Relaxed surfaces of MoN (P63mc)

Miller indices refer to the conventional cell with roughly a = 5.7 Å, c = 5.6 Å. A slab's termination, or an adsorbate's site, needn't be the most stable one. Unless it was free, the lattice is the bulk crystal's, which may come from another functional.

A (10-10) slab (24 Mo and 24 N atoms), relaxed in PBEsol with the first 16 atoms held:
48
Lattice="5.6215 0 0 0 5.6825 0 0 0 28.5238" pbc="T T F"
N 2.943 0 12.212
N 2.805 2.841 12.211
Mo 1.425 1.332 12.981
Mo 1.425 4.35 12.981
Mo 4.236 1.509 13.083
Mo 4.236 4.174 13.083
N 5.616 0 13.854
N 0.133 2.841 13.853
N 2.805 1.42 14.673
N 2.805 4.263 14.673
Mo 4.236 2.841 15.391
Mo 1.466 0 15.493
Mo 4.277 0 15.493
Mo 1.425 2.841 15.595
N 5.616 1.42 16.313
N 5.616 4.263 16.313
N 2.833 0 7.478
N 2.859 2.841 7.472
Mo 1.522 1.464 8.233
Mo 1.522 4.218 8.233
Mo 4.18 1.389 8.251
Mo 4.18 4.293 8.251
N 0.06 0 8.723
N 0.012 2.841 8.743
N 2.842 1.42 9.81
N 2.842 4.262 9.81
Mo 4.265 0 10.503
Mo 1.442 2.841 10.548
Mo 4.272 2.841 10.54
Mo 1.429 0 10.582
N 0.008 1.424 11.393
N 0.008 4.258 11.393
N 2.833 0 17.128
N 2.896 2.841 17.133
Mo 1.435 1.43 17.96
Mo 4.222 1.404 18.004
Mo 1.435 4.252 17.96
Mo 4.222 4.279 18.004
N 0.047 0 18.716
N 0.011 2.841 18.709
N 2.836 1.422 19.803
N 2.836 4.261 19.803
Mo 1.341 0 20.303
Mo 4.304 0 20.268
Mo 1.357 2.841 20.278
Mo 4.324 2.841 20.282
N 0.028 1.419 21.049
N 0.028 4.263 21.049

A (10-11) slab (24 Mo and 24 N atoms), relaxed in PBEsol with the first 16 atoms held:
48
Lattice="5.6825 0 0 2.8412 7.4712 0 0 0 24.5456" pbc="T T F"
N 1.42 3.686 10.993
N 4.263 3.686 10.993
Mo 5.682 5.333 11.345
Mo 1.332 1.533 11.357
Mo 4.35 1.533 11.357
Mo 2.841 5.235 11.395
N 4.263 6.88 11.611
N 7.102 6.88 11.611
N 2.841 2.064 12.845
N 5.682 2.168 12.936
Mo 5.682 0.013 13.093
Mo 1.509 3.715 13.132
Mo 4.174 3.715 13.132
Mo 5.682 7.447 13.197
N 5.682 5.26 13.461
N 2.841 5.364 13.553
N 4.261 7.012 7.332
N 7.104 7.012 7.332
Mo 4.241 4.819 7.734
Mo 7.124 4.819 7.734
Mo 2.841 0.964 7.755
Mo 5.682 1.004 7.752
N 1.407 2.719 7.839
N 4.275 2.719 7.839
N 5.682 5.337 9.156
N 2.841 5.378 9.185
Mo 2.841 3.266 9.33
Mo 5.682 3.245 9.41
Mo 4.313 6.997 9.416
Mo 7.052 6.997 9.416
N 2.841 1.135 9.83
N 5.682 1.066 9.768
N 1.425 0.425 14.701
N 4.258 0.425 14.701
Mo 2.841 2.018 15.075
Mo 5.682 1.973 15.099
Mo 4.307 5.737 15.129
Mo 7.058 5.737 15.129
N 1.426 3.636 15.334
N 4.256 3.636 15.334
Mo 1.414 0.54 16.747
Mo 4.269 0.54 16.747
N 2.841 6.265 16.655
N 5.682 6.29 16.677
Mo 2.841 4.195 16.774
Mo 5.682 4.163 16.768
N 2.841 1.973 17.163
N 5.682 1.988 17.184

A (20-21) slab (40 Mo and 40 N atoms), relaxed in PBEsol with the first 28 atoms held:
80
Lattice="5.6825 0 0 2.8412 12.2728 0 0 0 25.82" pbc="T T F"
N 1.422 2.843 10.801
N 4.261 2.843 10.801
N 2.841 8.978 10.803
N 5.682 9.105 10.857
Mo 5.682 7.098 11.658
Mo 1.509 0.9 11.798
Mo 4.174 0.9 11.798
Mo 2.841 7.094 11.768
N 2.841 5.089 12.679
N 5.682 5.215 12.736
N 4.261 11.225 12.681
N 7.104 11.225 12.681
Mo 1.332 3.516 12.832
Mo 4.35 3.516 12.832
Mo 2.841 9.669 12.895
Mo 5.682 9.591 12.972
N 5.682 1.855 13.057
N 2.841 1.982 13.112
N 4.261 7.992 13.056
N 7.104 7.992 13.056
Mo 5.682 12.248 13.912
Mo 2.841 12.244 14.022
Mo 1.509 6.05 14.052
Mo 4.174 6.05 14.052
N 1.42 4.101 14.935
N 4.263 4.101 14.935
N 2.841 10.239 14.933
N 5.682 10.365 14.99
Mo 1.396 2.686 7.45
Mo 4.287 2.686 7.45
N 1.427 0.845 8.161
N 4.255 0.845 8.161
N 5.683 6.99 8.309
N 2.841 7.075 8.339
N 2.841 3.847 8.378
N 5.682 3.889 8.395
Mo 1.499 5.541 8.493
Mo 4.184 5.541 8.493
N 4.271 10.001 8.592
N 7.095 10 8.592
Mo 2.841 11.48 8.575
Mo 5.683 11.525 8.569
Mo 5.683 1.878 9.444
Mo 2.841 1.902 9.493
Mo 4.343 8.082 9.472
Mo 7.021 8.081 9.472
N 5.682 12.229 10.444
N 5.682 0.038 10.489
N 1.422 6.085 10.45
N 4.26 6.085 10.45
Mo 2.841 4.507 10.592
Mo 5.682 4.462 10.599
Mo 4.202 10.622 10.598
Mo 7.163 10.622 10.599
Mo 5.683 2.548 15.148
Mo 2.841 2.494 15.194
Mo 4.289 8.658 15.164
Mo 7.076 8.658 15.164
N 1.42 0.869 15.299
N 4.262 0.869 15.299
N 5.683 7.02 15.285
N 2.841 7.093 15.333
Mo 2.842 5.073 16.23
Mo 4.228 11.251 16.294
Mo 7.137 11.251 16.293
Mo 5.682 5.042 16.404
Mo 1.432 1.641 17.193
Mo 4.25 1.64 17.193
N 2.841 3.145 17.184
N 5.683 3.144 17.178
Mo 5.682 7.637 17.229
Mo 2.841 7.566 17.301
N 4.272 6.105 17.439
N 7.092 6.105 17.439
N 4.259 9.264 17.393
N 7.106 9.264 17.393
N 2.841 0.018 17.584
N 5.683 0.033 17.618
Mo 2.841 10.453 18.318
Mo 5.683 10.469 18.311

A (30-31) slab (56 Mo and 56 N atoms), relaxed in PBEsol with the first 44 atoms held:
112
Lattice="5.6825 0 0 2.8412 17.5677 0 0 0 26.3527" pbc="T T F"
Mo 5.682 8.113 11.08
Mo 4.174 16.883 11.129
Mo 7.191 16.883 11.129
Mo 2.841 8.123 11.189
N 4.261 12.337 11.565
N 7.104 12.337 11.565
N 2.841 15.264 11.565
N 5.682 15.397 11.603
Mo 1.509 1.984 12.014
Mo 4.174 1.984 12.014
Mo 2.841 10.821 11.976
Mo 5.682 10.754 12.063
N 2.841 6.251 12.351
N 5.682 6.384 12.39
N 4.261 9.179 12.351
N 7.104 9.179 12.351
Mo 1.332 4.711 12.704
Mo 4.35 4.711 12.704
Mo 5.682 13.509 12.655
Mo 2.841 13.52 12.764
N 1.42 0.165 13.14
N 4.263 0.165 13.14
N 5.682 3.093 13.14
N 2.841 3.226 13.178
Mo 1.509 7.381 13.589
Mo 4.174 7.381 13.589
Mo 2.841 16.218 13.551
Mo 5.682 16.15 13.638
N 2.841 11.648 13.925
N 4.261 14.576 13.926
N 7.104 14.576 13.926
N 5.682 11.78 13.965
Mo 2.841 1.338 14.229
Mo 5.682 1.348 14.339
Mo 4.35 10.108 14.278
Mo 7.015 10.108 14.278
N 1.42 5.562 14.714
N 4.263 5.562 14.714
N 5.682 8.489 14.715
N 2.841 8.623 14.752
Mo 5.682 4.046 15.126
Mo 2.841 3.979 15.213
Mo 4.174 12.777 15.164
Mo 7.191 12.777 15.164
Mo 1.401 3.169 7.446
Mo 4.282 3.169 7.446
N 2.841 7.604 7.812
N 5.682 7.562 7.805
N 2.841 4.443 8.21
N 5.682 4.473 8.233
Mo 1.473 6.109 8.15
Mo 4.21 6.109 8.15
N 1.428 1.448 8.406
N 4.254 1.448 8.406
Mo 4.315 8.67 8.93
Mo 7.05 8.67 8.93
Mo 2.841 17.454 9.012
Mo 5.682 17.489 9.019
N 4.268 15.984 9.237
N 7.097 15.984 9.237
N 5.682 12.974 9.343
N 2.841 13.062 9.38
Mo 5.682 2.641 9.529
Mo 2.841 2.664 9.581
Mo 4.164 11.546 9.725
Mo 7.201 11.546 9.725
N 2.841 9.909 9.825
N 5.682 10.002 9.823
N 1.427 6.933 10.026
N 4.256 6.933 10.026
Mo 5.682 5.334 10.367
Mo 2.841 5.376 10.368
Mo 4.346 14.202 10.359
Mo 7.019 14.202 10.359
N 2.841 0.87 10.786
N 5.682 0.965 10.816
N 1.418 3.767 10.763
N 4.264 3.767 10.763
N 1.418 2.406 15.496
N 4.264 2.406 15.496
N 2.841 17.105 15.536
N 5.682 17.141 15.532
Mo 2.841 6.691 15.869
Mo 4.276 15.54 15.924
Mo 7.089 15.54 15.924
Mo 5.682 6.684 16.058
N 5.682 13.935 16.244
N 2.841 13.983 16.292
Mo 5.682 9.38 16.519
N 4.262 10.924 16.48
N 7.103 10.924 16.48
Mo 2.841 9.288 16.637
Mo 1.411 0.671 16.739
Mo 4.271 0.671 16.739
N 1.412 7.868 16.949
N 4.27 7.868 16.949
N 2.841 4.916 17.07
N 5.682 4.906 17.071
Mo 1.433 3.422 17.281
Mo 4.249 3.422 17.281
Mo 2.841 12.199 17.374
Mo 5.682 12.249 17.361
N 2.841 1.881 17.887
N 5.682 1.875 17.881
Mo 2.841 14.772 18.145
Mo 5.682 14.802 18.129
N 4.262 16.432 18.094
N 7.103 16.432 18.094
N 4.262 13.313 18.483
N 7.103 13.313 18.483
Mo 2.841 0.168 18.849
Mo 5.682 0.156 18.852
